Relaxed crystal structures

Fe2NiBe2Ga (P4/mmm), relaxed in r2SCAN:
{"group": "P4/mmm", "cell": {"a": 2.587, "c": 9.336}, "sites": [["Ga", "1c", 0.5, 0.5, 0], ["Fe", "2g", 0, 0, 0.203], ["Be", "2h", 0.5, 0.5, 0.3658], ["Ni", "1b", 0, 0, 0.5]]}

Fe2Sn3Sb (Fmm2), relaxed in r2SCAN:
{"group": "Fmm2", "cell": {"a": 5.339, "b": 9.353, "c": 9.522}, "sites": [["Fe", "8b", 0.25, 0.25, 0], ["Sb", "4a", 0, 0, 0.4093], ["Sn", "4a", 0, 0, 0.0878], ["Sn", "8c", 0, 0.339, 0.2485]]}

FeCoBeAl (P4mm), relaxed in r2SCAN:
{"group": "P4mm", "cell": {"a": 2.669, "c": 5.943}, "sites": [["Fe", "1a", 0, 0, 0], ["Al", "1b", 0.5, 0.5, 0.301], ["Co", "1a", 0, 0, 0.5532], ["Be", "1b", 0.5, 0.5, 0.7473]]}

Fe2CoCuBe4 (P4/mmm), relaxed in r2SCAN:
{"group": "P4/mmm", "cell": {"a": 2.555, "c": 11.381}, "sites": [["Co", "1a", 0, 0, 0], ["Be", "2h", 0.5, 0.5, 0.105], ["Fe", "2g", 0, 0, 0.2385], ["Be", "2h", 0.5, 0.5, 0.373], ["Cu", "1b", 0, 0, 0.5]]}

MnFe2CoAl4 (P4/mmm), relaxed in r2SCAN:
{"group": "P4/mmm", "cell": {"a": 2.742, "c": 13.52}, "sites": [["Co", "1a", 0, 0, 0], ["Al", "2h", 0.5, 0.5, 0.1083], ["Fe", "2g", 0, 0, 0.236], ["Al", "2h", 0.5, 0.5, 0.3669], ["Mn", "1b", 0, 0, 0.5]]}
